Relaxed structures: amorphous DyYO3 on 4H-SiC

The learned potential PET-MAD made the insulator by melting and quenching. DFT then relaxed each cell, the stacks only partly.

A periodic stack with two interfaces, and hydrogen caps where the channel is cut (C120Dy18H24O66Si120Y18), relaxed in r2SCAN:
366
Lattice="9.2284 5.328 0 -9.2284 5.328 0 0 0 45.0447" pbc="T T T"
Si -0.036 0.026 0.026
Si 1.586 2.602 -0.003
Si 6.156 5.317 0.005
Si -4.599 7.978 0.091
C -3.03 1.782 0.578
C 0.021 1.788 0.637
C -4.628 4.434 0.611
C 1.536 4.423 0.554
C 4.611 4.444 0.63
C 7.681 4.444 0.638
C -1.557 4.456 0.604
C -6.132 7.054 0.645
C -3.053 7.107 0.634
C 0.009 7.107 0.624
C 3.098 7.091 0.573
C 1.496 9.75 0.621
Si -3.064 1.778 2.493
Si 0.003 1.779 2.516
Si -4.616 4.44 2.504
Si -1.544 4.441 2.5
Si 1.538 4.437 2.488
Si 4.613 4.445 2.519
Si 7.688 4.439 2.519
Si -6.15 7.089 2.524
Si -3.067 7.101 2.515
Si 0.001 7.105 2.51
Si 3.08 7.099 2.49
Si 1.529 9.763 2.513
C -1.538 0.888 3.142
C 1.538 0.888 3.142
C -6.152 3.552 3.142
C -3.076 3.552 3.142
C 0 3.552 3.142
C 3.076 3.552 3.142
C 6.152 3.552 3.142
C -4.614 6.216 3.142
C -1.538 6.216 3.142
C 1.538 6.216 3.142
C 4.614 6.216 3.142
C 0 8.88 3.142
Si -1.538 0.888 5.036
Si 1.538 0.888 5.036
Si -6.152 3.552 5.036
Si -3.076 3.552 5.036
Si 0 3.552 5.036
Si 3.076 3.552 5.036
Si 6.152 3.552 5.036
Si -4.614 6.216 5.036
Si -1.538 6.216 5.036
Si 1.538 6.216 5.036
Si 4.614 6.216 5.036
Si 0 8.88 5.036
C -3.076 1.776 5.666
C 0 1.776 5.666
C 3.076 1.776 5.666
C -7.69 4.44 5.666
C -4.614 4.44 5.666
C -1.538 4.44 5.666
C 1.538 4.44 5.666
C 4.614 4.44 5.666
C 7.69 4.44 5.666
C -3.076 7.104 5.666
C 0 7.104 5.666
C 3.076 7.104 5.666
Si -3.076 1.776 7.554
Si 0 1.776 7.554
Si 3.076 1.776 7.554
Si -7.69 4.44 7.554
Si -4.614 4.44 7.554
Si -1.538 4.44 7.554
Si 1.538 4.44 7.554
Si 4.614 4.44 7.554
Si 7.69 4.44 7.554
Si -3.076 7.104 7.554
Si 0 7.104 7.554
Si 3.076 7.104 7.554
C 0 0 8.178
C -4.614 2.664 8.178
C -1.538 2.664 8.178
C 1.538 2.664 8.178
C 4.614 2.664 8.178
C -6.152 5.328 8.178
C -3.076 5.328 8.178
C 0 5.328 8.178
C 3.076 5.328 8.178
C 6.152 5.328 8.178
C -1.538 7.992 8.178
C 1.538 7.992 8.178
Si 0 0 10.071
Si -4.614 2.664 10.071
Si -1.538 2.664 10.071
Si 1.538 2.664 10.071
Si 4.614 2.664 10.071
Si -6.152 5.328 10.071
Si -3.076 5.328 10.071
Si 0 5.328 10.071
Si 3.076 5.328 10.071
Si 6.152 5.328 10.071
Si -1.538 7.992 10.071
Si 1.538 7.992 10.071
C -3.076 1.776 10.702
C 0 1.776 10.702
C 3.076 1.776 10.702
C -7.69 4.44 10.702
C -4.614 4.44 10.702
C -1.538 4.44 10.702
C 1.538 4.44 10.702
C 4.614 4.44 10.702
C 7.69 4.44 10.702
C -3.076 7.104 10.702
C 0 7.104 10.702
C 3.076 7.104 10.702
H -3.076 1.776 11.772
H 0 1.776 11.772
H 3.076 1.776 11.772
H -7.69 4.44 11.772
H -4.614 4.44 11.772
H -1.538 4.44 11.772
H 1.538 4.44 11.772
H 4.614 4.44 11.772
H 7.69 4.44 11.772
H -3.076 7.104 11.772
H 0 7.104 11.772
H 3.076 7.104 11.772
H -3.076 1.776 15.632
H 0 1.776 15.632
H 3.076 1.776 15.632
H -7.69 4.44 15.632
H -4.614 4.44 15.632
H -1.538 4.44 15.632
H 1.538 4.44 15.632
H 4.614 4.44 15.632
H 7.69 4.44 15.632
H -3.076 7.104 15.632
H 0 7.104 15.632
H 3.076 7.104 15.632
C -3.076 1.776 16.702
C 0 1.776 16.702
C 3.076 1.776 16.702
C -7.69 4.44 16.702
C -4.614 4.44 16.702
C -1.538 4.44 16.702
C 1.538 4.44 16.702
C 4.614 4.44 16.702
C 7.69 4.44 16.702
C -3.076 7.104 16.702
C 0 7.104 16.702
C 3.076 7.104 16.702
Si 0 0 17.333
Si -4.614 2.664 17.333
Si -1.538 2.664 17.333
Si 1.538 2.664 17.333
Si 4.614 2.664 17.333
Si -6.152 5.328 17.333
Si -3.076 5.328 17.333
Si 0 5.328 17.333
Si 3.076 5.328 17.333
Si 6.152 5.328 17.333
Si -1.538 7.992 17.333
Si 1.538 7.992 17.333
C 0 0 19.227
C -4.614 2.664 19.227
C -1.538 2.664 19.227
C 1.538 2.664 19.227
C 4.614 2.664 19.227
C -6.152 5.328 19.227
C -3.076 5.328 19.227
C 0 5.328 19.227
C 3.076 5.328 19.227
C 6.152 5.328 19.227
C -1.538 7.992 19.227
C 1.538 7.992 19.227
Si -3.076 1.776 19.85
Si 0 1.776 19.85
Si 3.076 1.776 19.85
Si -7.69 4.44 19.85
Si -4.614 4.44 19.85
Si -1.538 4.44 19.85
Si 1.538 4.44 19.85
Si 4.614 4.44 19.85
Si 7.69 4.44 19.85
Si -3.076 7.104 19.85
Si 0 7.104 19.85
Si 3.076 7.104 19.85
C -3.076 1.776 21.738
C 0 1.776 21.738
C 3.076 1.776 21.738
C -7.69 4.44 21.738
C -4.614 4.44 21.738
C -1.538 4.44 21.738
C 1.538 4.44 21.738
C 4.614 4.44 21.738
C 7.69 4.44 21.738
C -3.076 7.104 21.738
C 0 7.104 21.738
C 3.076 7.104 21.738
Si -1.538 0.888 22.369
Si 1.538 0.888 22.369
Si -6.152 3.552 22.369
Si -3.076 3.552 22.369
Si 0 3.552 22.369
Si 3.076 3.552 22.369
Si 6.152 3.552 22.369
Si -4.614 6.216 22.369
Si -1.538 6.216 22.369
Si 1.538 6.216 22.369
Si 4.614 6.216 22.369
Si 0 8.88 22.369
C -1.538 0.888 24.262
C 1.538 0.888 24.262
C -6.152 3.552 24.262
C -3.076 3.552 24.262
C 0 3.552 24.262
C 3.076 3.552 24.262
C 6.152 3.552 24.262
C -4.614 6.216 24.262
C -1.538 6.216 24.262
C 1.538 6.216 24.262
C 4.614 6.216 24.262
C 0 8.88 24.262
Si -3.071 1.777 24.898
Si 0.007 1.77 24.9
Si 3.071 1.779 24.885
Si -4.617 4.444 24.881
Si -1.538 4.435 24.895
Si 1.542 4.442 24.907
Si 4.616 4.439 24.909
Si -3.074 7.107 24.9
Si -0.006 7.103 24.9
Si 3.074 7.103 24.897
Si -1.542 9.761 24.911
Si 1.533 9.767 24.873
C 1.516 9.761 26.736
C -3.064 1.788 26.792
C 0.021 1.758 26.798
C 3.058 1.786 26.757
C -1.538 4.426 26.793
C 4.621 4.439 26.818
C -4.631 4.458 26.763
C 1.547 4.455 26.82
C -3.078 7.106 26.801
C -0.018 7.097 26.8
C 3.071 7.114 26.805
C -1.554 9.755 26.82
Si -1.5 2.645 27.423
Si -4.607 2.691 27.366
Si 1.548 2.672 27.432
Si -6.204 5.338 27.363
Si -3.084 5.322 27.365
Si -0.012 5.32 27.421
Si 3.102 5.342 27.441
Si -4.642 7.968 27.41
Si 1.51 8.011 27.378
Si -0.005 10.622 27.406
Si 6.157 5.351 27.453
Si -1.547 7.979 27.476
O -4.598 2.749 29.011
O -3.092 5.333 29.024
O -6.307 5.373 28.972
O -4.712 7.896 29.049
O 1.442 8.078 29.021
O -1.375 2.563 29.066
O 1.52 2.756 29.087
O -0.062 5.278 29.073
O 3.175 5.39 29.118
O 6.135 5.439 29.091
O -0.015 10.513 29.054
O -1.5 7.913 29.158
Y -4.797 5.774 30.32
Y 5.048 4.124 30.436
Dy 1.597 4.545 30.424
Dy 3.048 7.564 30.387
Dy 0.211 1.537 30.454
Y -2.979 2.242 30.478
Dy -1.616 5.924 30.5
Dy -0.016 8.861 30.514
O -3.38 7.255 31.347
O 0.927 6.66 31.352
O -5.637 4.049 31.46
O -2.508 4.189 31.544
O 4.578 6.383 31.46
O -1.627 0.981 31.624
O 0.666 3.218 31.894
O 3.383 3.934 31.852
O -8.326 5.241 31.919
O -1.012 8.446 32.684
Dy -6.608 4.753 33.236
Y 2.171 3.092 33.425
Y 8.349 5.373 33.401
Y -3.141 7.612 33.417
Dy 4.276 6.032 33.547
Y 0.459 6.773 33.524
Dy -2.295 3.687 33.684
O -5.409 6.708 33.825
O 5.887 4.531 33.91
O -1.679 5.934 33.935
O -4.231 2.726 34.133
O 2.213 5.289 34.116
O 1.73 8.355 34.137
O -1.029 2.088 34.343
O -7.944 5.762 34.875
O 2.018 2.999 35.738
O -2.48 4.089 36.042
O 0.407 6.641 36.043
Y 6.069 4.45 36.129
O 8.181 4.809 36.063
Y -5.995 6.538 36.067
O -3.399 7.556 36.055
Dy 0.973 9.153 36.063
Dy -1.73 6.08 36.226
Y -0.123 1.919 36.287
Dy -4.315 2.979 36.337
O 4.425 5.99 36.312
Y 2.01 5.112 36.405
O -6.077 4.321 36.544
O 1.046 0.679 37.812
O 0.423 3.751 37.82
O -1.831 1.734 37.956
O -5.541 6.916 38.241
O 0.62 8.7 38.25
O 6.1 4.299 38.394
O -1.864 6.08 38.433
O 2.518 5.793 38.469
O -4.685 3.013 38.589
Dy 8.318 5.103 38.661
Dy 4.653 6.183 38.791
Y -3.542 7.472 38.816
Y -6.56 4.254 38.888
Y -1.353 3.761 38.979
Dy 0.718 6.703 39.229
Dy 1.765 2.264 39.285
O -0.304 2.48 40.492
O 1.984 8.032 40.537
O -0.358 5.356 40.625
O -6.985 5.663 40.559
O -0.827 10.131 40.781
O 4.974 6.088 40.919
O 2.764 3.282 40.985
O -3.664 7.428 40.967
Y 4.819 4.155 41.985
Dy 1.019 9.636 42.013
Y -1.704 1.056 42.08
Y 0.618 3.802 42.114
Dy -1.821 6.415 42.15
Y -5.727 6.721 42.13
Dy 3.319 7.146 42.187
O -1.254 2.762 43.345
O 3.147 5.268 43.299
O -0.168 0.119 43.422
O 1.726 2.464 43.408
O -4.488 2.697 43.385
O -6.385 5.143 43.391
O 6.143 5.277 43.39
O -3.197 5.428 43.37
O -0.128 5.407 43.392
O -1.457 8.05 43.392
O 1.592 7.968 43.375
O 4.602 2.671 43.507
Si -4.564 2.675 45.009
Si -1.477 2.703 44.998
Si -6.194 5.262 45.04
Si -3.112 5.338 45.008
Si 3.086 5.303 44.99
Si -0.027 5.35 45.036
Si -1.519 8.014 45.029
Si 1.539 7.974 45.03

A periodic stack with two interfaces, and hydrogen caps where the channel is cut (C120Dy18H24O66Si120Y18), relaxed in r2SCAN:
366
Lattice="9.2284 5.328 0 -9.2284 5.328 0 0 0 45.5004" pbc="T T T"
Si -1.471 2.684 0.023
Si 3.044 5.25 0.017
Si -1.523 8.047 0.01
C -3.04 1.813 0.632
C 0.042 1.77 0.621
C 1.489 4.43 0.61
C 4.598 4.421 0.639
C -4.609 4.472 0.6
C -1.54 4.457 0.637
C 7.646 4.486 0.616
C -6.124 7.109 0.616
C -3.035 7.102 0.616
C 0.029 7.146 0.613
C 3.149 7.073 0.594
C 1.539 9.754 0.552
Si -3.069 1.782 2.513
Si 0.01 1.775 2.508
Si -4.611 4.448 2.502
Si -1.54 4.444 2.512
Si 1.525 4.434 2.503
Si 4.611 4.434 2.515
Si 7.679 4.45 2.507
Si -6.148 7.105 2.502
Si -3.068 7.1 2.505
Si 0.006 7.111 2.506
Si 3.093 7.096 2.503
Si 1.536 9.764 2.488
C -1.538 0.888 3.142
C 1.538 0.888 3.142
C -6.152 3.552 3.142
C -3.076 3.552 3.142
C 0 3.552 3.142
C 3.076 3.552 3.142
C 6.152 3.552 3.142
C -4.614 6.216 3.142
C -1.538 6.216 3.142
C 1.538 6.216 3.142
C 4.614 6.216 3.142
C 0 8.88 3.142
Si -1.538 0.888 5.036
Si 1.538 0.888 5.036
Si -6.152 3.552 5.036
Si -3.076 3.552 5.036
Si 0 3.552 5.036
Si 3.076 3.552 5.036
Si 6.152 3.552 5.036
Si -4.614 6.216 5.036
Si -1.538 6.216 5.036
Si 1.538 6.216 5.036
Si 4.614 6.216 5.036
Si 0 8.88 5.036
C -3.076 1.776 5.666
C 0 1.776 5.666
C 3.076 1.776 5.666
C -7.69 4.44 5.666
C -4.614 4.44 5.666
C -1.538 4.44 5.666
C 1.538 4.44 5.666
C 4.614 4.44 5.666
C 7.69 4.44 5.666
C -3.076 7.104 5.666
C 0 7.104 5.666
C 3.076 7.104 5.666
Si -3.076 1.776 7.554
Si 0 1.776 7.554
Si 3.076 1.776 7.554
Si -7.69 4.44 7.554
Si -4.614 4.44 7.554
Si -1.538 4.44 7.554
Si 1.538 4.44 7.554
Si 4.614 4.44 7.554
Si 7.69 4.44 7.554
Si -3.076 7.104 7.554
Si 0 7.104 7.554
Si 3.076 7.104 7.554
C 0 0 8.178
C -4.614 2.664 8.178
C -1.538 2.664 8.178
C 1.538 2.664 8.178
C 4.614 2.664 8.178
C -6.152 5.328 8.178
C -3.076 5.328 8.178
C 0 5.328 8.178
C 3.076 5.328 8.178
C 6.152 5.328 8.178
C -1.538 7.992 8.178
C 1.538 7.992 8.178
Si 0 0 10.071
Si -4.614 2.664 10.071
Si -1.538 2.664 10.071
Si 1.538 2.664 10.071
Si 4.614 2.664 10.071
Si -6.152 5.328 10.071
Si -3.076 5.328 10.071
Si 0 5.328 10.071
Si 3.076 5.328 10.071
Si 6.152 5.328 10.071
Si -1.538 7.992 10.071
Si 1.538 7.992 10.071
C -3.076 1.776 10.702
C 0 1.776 10.702
C 3.076 1.776 10.702
C -7.69 4.44 10.702
C -4.614 4.44 10.702
C -1.538 4.44 10.702
C 1.538 4.44 10.702
C 4.614 4.44 10.702
C 7.69 4.44 10.702
C -3.076 7.104 10.702
C 0 7.104 10.702
C 3.076 7.104 10.702
H -3.076 1.776 11.772
H 0 1.776 11.772
H 3.076 1.776 11.772
H -7.69 4.44 11.772
H -4.614 4.44 11.772
H -1.538 4.44 11.772
H 1.538 4.44 11.772
H 4.614 4.44 11.772
H 7.69 4.44 11.772
H -3.076 7.104 11.772
H 0 7.104 11.772
H 3.076 7.104 11.772
H -3.076 1.776 15.632
H 0 1.776 15.632
H 3.076 1.776 15.632
H -7.69 4.44 15.632
H -4.614 4.44 15.632
H -1.538 4.44 15.632
H 1.538 4.44 15.632
H 4.614 4.44 15.632
H 7.69 4.44 15.632
H -3.076 7.104 15.632
H 0 7.104 15.632
H 3.076 7.104 15.632
C -3.076 1.776 16.702
C 0 1.776 16.702
C 3.076 1.776 16.702
C -7.69 4.44 16.702
C -4.614 4.44 16.702
C -1.538 4.44 16.702
C 1.538 4.44 16.702
C 4.614 4.44 16.702
C 7.69 4.44 16.702
C -3.076 7.104 16.702
C 0 7.104 16.702
C 3.076 7.104 16.702
Si 0 0 17.333
Si -4.614 2.664 17.333
Si -1.538 2.664 17.333
Si 1.538 2.664 17.333
Si 4.614 2.664 17.333
Si -6.152 5.328 17.333
Si -3.076 5.328 17.333
Si 0 5.328 17.333
Si 3.076 5.328 17.333
Si 6.152 5.328 17.333
Si -1.538 7.992 17.333
Si 1.538 7.992 17.333
C 0 0 19.227
C -4.614 2.664 19.227
C -1.538 2.664 19.227
C 1.538 2.664 19.227
C 4.614 2.664 19.227
C -6.152 5.328 19.227
C -3.076 5.328 19.227
C 0 5.328 19.227
C 3.076 5.328 19.227
C 6.152 5.328 19.227
C -1.538 7.992 19.227
C 1.538 7.992 19.227
Si -3.076 1.776 19.85
Si 0 1.776 19.85
Si 3.076 1.776 19.85
Si -7.69 4.44 19.85
Si -4.614 4.44 19.85
Si -1.538 4.44 19.85
Si 1.538 4.44 19.85
Si 4.614 4.44 19.85
Si 7.69 4.44 19.85
Si -3.076 7.104 19.85
Si 0 7.104 19.85
Si 3.076 7.104 19.85
C -3.076 1.776 21.738
C 0 1.776 21.738
C 3.076 1.776 21.738
C -7.69 4.44 21.738
C -4.614 4.44 21.738
C -1.538 4.44 21.738
C 1.538 4.44 21.738
C 4.614 4.44 21.738
C 7.69 4.44 21.738
C -3.076 7.104 21.738
C 0 7.104 21.738
C 3.076 7.104 21.738
Si -1.538 0.888 22.369
Si 1.538 0.888 22.369
Si -6.152 3.552 22.369
Si -3.076 3.552 22.369
Si 0 3.552 22.369
Si 3.076 3.552 22.369
Si 6.152 3.552 22.369
Si -4.614 6.216 22.369
Si -1.538 6.216 22.369
Si 1.538 6.216 22.369
Si 4.614 6.216 22.369
Si 0 8.88 22.369
C -1.538 0.888 24.262
C 1.538 0.888 24.262
C -6.152 3.552 24.262
C -3.076 3.552 24.262
C 0 3.552 24.262
C 3.076 3.552 24.262
C 6.152 3.552 24.262
C -4.614 6.216 24.262
C -1.538 6.216 24.262
C 1.538 6.216 24.262
C 4.614 6.216 24.262
C 0 8.88 24.262
Si -3.072 1.776 24.884
Si 0.009 1.772 24.893
Si 3.067 1.775 24.884
Si -4.62 4.442 24.906
Si -1.542 4.432 24.897
Si 1.541 4.445 24.908
Si 4.606 4.437 24.915
Si 7.68 4.437 24.876
Si -3.075 7.093 24.894
Si -0.004 7.11 24.904
Si 3.082 7.1 24.909
Si 1.537 9.759 24.872
C 7.647 4.43 26.745
C 1.516 9.732 26.744
C 0.034 1.75 26.795
C -3.059 1.777 26.761
C 3.043 1.769 26.767
C -4.646 4.447 26.819
C -1.548 4.404 26.793
C 4.589 4.42 26.842
C 1.529 4.468 26.81
C -3.085 7.062 26.793
C -0.019 7.118 26.818
C 3.1 7.098 26.828
Si -0.031 10.594 27.329
Si -1.502 2.614 27.403
Si -4.564 2.665 27.412
Si 1.554 2.704 27.434
Si -6.238 5.326 27.407
Si -3.074 5.28 27.441
Si -0.042 5.332 27.416
Si 6.139 5.349 27.411
Si -4.645 7.93 27.369
Si -1.589 7.999 27.413
Si 1.55 7.981 27.407
Si 3.061 5.335 27.508
O -1.369 2.486 29.043
O -6.434 5.391 29.039
O -0.135 5.364 29.03
O 6.107 5.398 29.036
O -4.66 7.743 29.018
O -0.075 10.436 28.962
O -4.396 2.671 29.063
O 1.572 2.843 29.095
O -3.101 5.154 29.11
O 1.62 7.994 29.078
O -1.727 8.112 29.068
O 2.994 5.44 29.191
Y 0.345 1.47 30.217
Y 5.757 3.733 30.194
Dy -4.771 5.852 30.235
Y 3.284 7.421 30.393
Dy -0.024 8.74 30.369
Dy 1.154 4.806 30.492
Dy -2.66 3.302 30.566
O -0.006 3.193 31.49
O -4.79 3.883 31.52
O 0.4 6.774 31.581
O -1.893 8.937 31.634
O -8.707 5.128 31.822
O -4.06 7.18 31.902
O -2.235 4.777 32.244
O -2.51 1.64 32.254
O 3.164 6.192 32.253
Dy -1.722 6.915 32.513
Y 7.62 5.096 33.198
Y -0.974 3.211 33.441
Y -4.141 4.919 33.433
Y 1.324 6.733 33.659
Y 4.746 6.93 33.681
Y -7.67 5.032 33.87
O -0.449 8.155 33.941
Dy 4.68 2.802 33.993
O 2.803 8.5 34.044
O 5.585 4.868 34.079
O 0.506 4.68 34.164
O -5.863 6.261 34.161
O -0.319 1.137 34.358
O -2.903 6.749 34.439
O -3.141 3.329 34.485
O 4.191 6.741 35.855
O 0.92 6.785 36.005
O 4.331 3.059 36.088
O -7.712 4.889 36.075
Y -1.314 7.393 36.075
Dy 0.795 4.538 36.415
Y 2.612 8.264 36.437
O -1.687 9.505 36.37
Dy 5.431 5.009 36.566
Dy -6.052 6.503 36.566
Dy -0.378 0.683 36.66
Y -3.086 3.48 36.722
O -1.288 4.768 36.778
O 1.284 2.373 36.864
O -5.027 4.462 37.114
O -2.433 1.458 37.216
O -1.99 7.112 38.416
O 2.149 8.018 38.59
O 0.987 4.661 38.684
O 4.808 5.015 38.748
O -5.73 6.79 38.709
O 0.088 0.658 38.832
O -2.919 3.686 38.992
Y 1.525 2.337 39.213
Dy -1.272 5.159 39.157
Y 2.765 6.061 39.459
Y 6.171 6.785 39.5
Dy -3.797 7.874 39.497
Y -5.067 4.53 39.596
Y 0.674 9.37 39.589
O 4.35 7.542 40.512
O -6.928 4.877 40.791
O -3.953 5.999 40.82
O 2.283 2.999 41.079
O -1.114 4.797 41.341
O -3.071 8.55 41.327
O -2.189 1.37 41.386
O 2.059 6.002 41.379
O -0.23 8.967 41.394
Dy -2.621 3.334 42.475
Dy 1.065 4.376 42.52
Dy 7.274 4.745 42.499
Y -2.017 6.661 42.45
Dy -5.76 7.08 42.488
Dy 3.665 6.684 42.735
Dy 1.39 9.585 42.772
O 1.714 2.622 43.801
O -4.393 2.829 43.826
O -3.013 5.287 43.792
O 9.092 5.311 43.838
O -6.205 5.383 43.812
O 1.9 7.824 43.833
O -1.319 2.743 43.903
O 2.879 5.113 43.879
O -0.173 5.538 43.864
O 5.809 5.514 43.876
O -4.466 7.918 43.863
O -1.529 8.18 43.877
Si 1.575 2.646 45.447
Si -4.538 2.715 45.487
Si -3.055 5.334 45.46
Si 9.188 5.345 45.491
Si -6.143 5.35 45.474
Si -0.043 5.381 45.486
Si 6.068 5.381 45.492
Si 1.619 7.936 45.485
Si -4.564 7.984 45.486
